Relaxed surfaces of LiCsB2C14 (Pmma)

Miller indices refer to the conventional cell with roughly a = 10.1 Å, b = 9.9 Å, c = 4.4 Å. A slab's termination, or an adsorbate's site, needn't be the most stable one. Unless it was free, the lattice is the bulk crystal's, which may come from another functional.

A (211) slab (16 B, 112 C, 8 Cs and 8 Li atoms), relaxed in r2SCAN:
144
Lattice="10.7946 0 0 3.5361 12.8635 0 0 0 29.4551" pbc="T T F"
Cs 10.601 8.69 8.148
C 4.851 1.838 8.447
C 5.005 2.988 8.892
B 6.763 8.227 8.912
C 7.246 9.555 8.922
Li 1.701 0.758 9.087
C 1.729 5.823 9.202
Li 3.513 7.05 9.178
Cs 8.224 3.617 9.267
C 5.809 5.796 9.344
C 3.171 11.048 9.295
B 4.23 0.827 9.379
C 1.32 4.658 9.37
C 7.385 12.277 9.411
C 3.406 12.263 9.457
C 6.068 7.158 9.63
C 11.321 2.316 9.846
C 2.409 8.684 9.886
C 4.768 3.692 10.084
C 11.49 3.67 10.129
C 6.71 10.045 10.141
C 13.388 10.046 10.115
C 5.108 5.045 10.309
C 6.87 11.466 10.374
C 10.321 0.205 10.574
B 12.112 6.51 10.595
C 3.853 1.468 10.817
C 10.604 1.564 10.83
C 5.716 7.843 10.907
C 12.477 7.971 10.879
C 4.146 2.851 11.08
C 6.017 9.215 11.131
C 11.053 4.31 11.379
C 12.959 10.699 11.355
B 4.734 5.643 11.644
C 11.353 5.693 11.629
C 6.558 12.128 11.605
B 13.193 12.175 11.606
Cs 9.836 12.046 11.65
C 3.271 0.637 11.837
C 5.076 7.086 11.93
C 10.193 2.105 12.11
C 12.06 8.526 12.142
C 10.442 3.482 12.35
C 3.811 3.405 12.387
C 5.657 9.786 12.381
C 12.339 9.921 12.378
C 4.061 4.788 12.685
B 5.958 11.248 12.665
C 11.067 6.322 12.898
C 12.851 12.792 12.945
Li 1.779 4.52 13.116
C 11.419 7.695 13.143
C 2.96 1.184 13.15
C 9.591 1.309 13.159
C 4.735 7.634 13.189
Li 3.534 10.849 13.234
C 3.24 2.558 13.389
C 5.035 9.026 13.415
C 12.015 10.554 13.639
B 10.137 4.096 13.691
C 12.269 11.932 13.945
C 3.779 5.405 13.963
C 10.472 5.553 13.958
C 5.636 11.864 14
C 2.383 0.386 14.21
C 4.118 6.781 14.203
C 11.124 8.235 14.432
C 9.274 1.853 14.457
Cs 6.47 3.871 14.58
B 2.931 3.162 14.747
C 4.766 9.638 14.687
B 11.4 9.701 14.708
C 9.564 3.226 14.768
Cs 7.86 8.992 14.875
C 3.206 4.629 15.023
C 5.056 11.01 14.998
C 11.947 12.478 15.246
C 10.213 6.082 15.252
C 2.061 0.931 15.51
C 8.695 1 15.455
C 3.859 7.311 15.497
C 10.552 7.459 15.492
C 2.316 2.309 15.816
B 4.194 8.767 15.764
C 9.296 3.838 16.04
C 11.091 10.306 16.066
Li 10.796 2.015 16.221
C 2.912 5.168 16.312
C 9.595 5.229 16.266
Li 12.552 8.343 16.339
C 4.74 11.555 16.296
C 11.37 11.68 16.305
C 1.479 0.072 16.51
C 3.264 6.542 16.557
B 8.373 1.616 16.79
C 10.27 8.075 16.77
C 1.992 2.942 17.077
C 8.674 3.077 17.074
C 3.889 9.381 17.105
C 10.52 9.459 17.068
C 2.27 4.337 17.313
C 4.137 10.758 17.346
C 9.254 5.778 17.525
C 11.06 12.226 17.618
B 1.138 0.688 17.849
C 7.773 0.735 17.85
Cs 4.495 0.818 17.805
C 2.978 7.171 17.826
B 9.597 7.22 17.811
C 1.372 2.164 18.1
C 3.278 8.553 18.077
C 8.314 3.648 18.324
C 10.185 10.012 18.375
C 8.614 5.021 18.548
C 1.854 4.892 18.576
C 3.727 11.3 18.625
C 10.478 11.396 18.638
B 2.219 6.354 18.86
C 4.01 12.659 18.881
C 7.461 1.397 19.081
C 9.223 7.819 19.146
C 0.942 2.817 19.34
C 7.621 2.819 19.314
C 2.841 9.194 19.326
C 9.562 9.171 19.371
C 11.922 4.18 19.569
C 3.01 10.547 19.609
C 8.263 5.706 19.825
C 6.946 0.586 20.044
C 10.924 0.601 19.999
C 8.522 7.068 20.111
C 13.01 8.206 20.085
B 10.101 12.037 20.076
C 11.16 1.815 20.16
Cs 6.107 9.247 20.188
Li 10.817 5.814 20.277
C 12.602 7.04 20.253
Li 12.63 12.105 20.368
C 7.084 3.309 20.533
B 7.567 4.637 20.543
C 9.326 9.875 20.563
C 9.48 11.025 21.008
Cs 3.729 4.173 21.307

A (221) slab (16 B, 112 C, 8 Cs and 8 Li atoms), relaxed in r2SCAN with the first 56 atoms held:
144
Lattice="13.1826 0 0 5.7911 12.0182 0 0 0 26.9636" pbc="T T F"
C 12.22 4.16 11.648
B 3.358 2.597 11.722
C 6.302 8.65 11.655
C 15.119 10.214 11.658
C 12.712 5.503 11.842
C 6.754 9.99 11.925
C 15.607 11.542 11.862
C 3.855 4.008 11.962
Cs 6.846 2.271 12.225
B 10.761 2.206 12.325
C 13.73 8.247 12.276
C 1.904 0.647 12.394
Li 13.225 2.14 12.427
C 4.815 6.623 12.365
Li 16.036 8.097 12.507
C 14.174 9.59 12.54
C 11.263 3.615 12.568
B 5.318 8.031 12.609
C 2.349 1.99 12.657
Cs 9.232 7.966 12.709
C 9.324 0.248 13.009
C 12.223 6.229 12.972
C 3.367 4.735 13.091
C 6.262 10.714 13.072
B 12.72 7.64 13.211
C 0.959 0.023 13.275
C 9.776 1.587 13.278
C 3.859 6.077 13.286
C 10.774 4.341 13.698
C 13.67 10.32 13.678
C 1.904 2.778 13.777
C 4.815 8.827 13.796
C 11.278 5.678 13.901
C 14.159 11.648 13.882
C 2.408 4.115 13.98
C 5.304 10.154 14
C 9.324 2.379 14.392
C 3.406 6.869 14.399
C 12.223 8.433 14.402
B 0.462 0.817 14.466
C 9.816 3.722 14.586
C 12.712 9.761 14.606
C 14.142 2.227 14.706
C 17.041 8.209 14.669
Cs 3.951 0.49 14.969
C 10.834 6.466 15.02
B 7.865 0.426 15.069
C 15.102 4.842 15.109
C 17.982 10.884 15.138
Li 10.329 0.359 15.171
C 8.368 1.834 15.312
Li 13.14 6.316 15.251
C 11.278 7.809 15.284
C 12.636 0.21 15.401
B 15.605 6.25 15.353
Cs 6.336 6.186 15.453
Cs 10.654 3.984 8.278
Li 2.989 4.108 8.363
C 14.436 2.986 8.51
C 8.01 6.238 8.514
C 16.694 7.922 8.542
C 13.777 1.939 8.651
C 17.148 9.076 8.684
C 5.186 0.284 8.783
C 5.428 1.513 8.797
Cs 12.671 9.588 8.782
Li 6.065 10.07 8.776
C 8.241 7.415 8.876
C 15.342 5.818 9.043
C 18.248 11.853 9.056
B 6.152 4.497 9.212
C 15.738 7.14 9.235
C 12.808 1.163 9.28
C 6.929 5.693 9.273
C 9.641 10.197 9.277
C 9.988 11.503 9.449
C 16.715 10.041 9.634
C 4.812 2.387 9.729
B 13.829 3.904 9.686
C 7.841 8.382 9.753
C 5.164 3.747 9.904
C 14.305 5.341 9.894
C 17.182 11.351 9.865
B 8.411 9.747 9.999
C 12.239 1.994 10.344
C 15.189 7.976 10.299
C 6.318 6.477 10.378
C 3.531 0.386 10.469
B 15.651 9.402 10.509
C 3.9 1.741 10.596
C 12.725 3.332 10.57
C 6.782 7.831 10.583
C 10.8 0.074 10.957
C 4.764 4.581 11.034
C 13.714 6.096 10.971
C 7.765 10.584 11.096
C 11.259 1.399 11.167
C 5.303 5.891 11.236
C 14.197 7.44 11.175
C 8.272 11.89 11.313
C 9.322 4.448 15.711
C 13.648 2.957 15.832
C 16.552 8.941 15.824
C 12.218 10.482 15.772
C 14.177 4.273 16.027
B 9.842 5.844 15.968
C 17.031 10.268 16.023
C 12.676 11.811 16.01
C 7.869 2.576 16.43
C 10.769 8.552 16.415
C 12.171 1.023 16.483
C 8.356 3.909 16.622
C 15.152 7.056 16.553
C 12.655 2.367 16.702
C 11.249 9.878 16.651
C 15.614 8.379 16.759
C 6.421 0.589 17.115
C 9.29 6.64 17.137
C 13.786 5.097 17.162
B 16.453 11.064 17.19
C 6.87 1.974 17.327
C 9.782 7.967 17.288
C 11.155 0.459 17.356
C 14.245 6.404 17.426
C 7.864 4.8 17.735
C 12.075 3.12 17.844
B 12.794 4.35 17.845
C 15.098 9.22 17.91
B 10.704 10.719 17.862
C 5.507 0.046 17.993
Li 9.978 4.47 18.049
C 8.233 6.167 17.96
C 15.389 10.549 18.109
Li 13.355 10.934 18.161
C 10.807 1.412 18.255
C 9.402 8.881 18.272
C 6.29 2.673 18.414
B 6.902 3.924 18.401
C 13.833 7.204 18.516
Cs 5.949 9.073 18.518
C 10.998 2.594 18.644
C 14.198 8.383 18.627
C 9.579 10.03 18.731
Cs 4.125 1.135 20.296
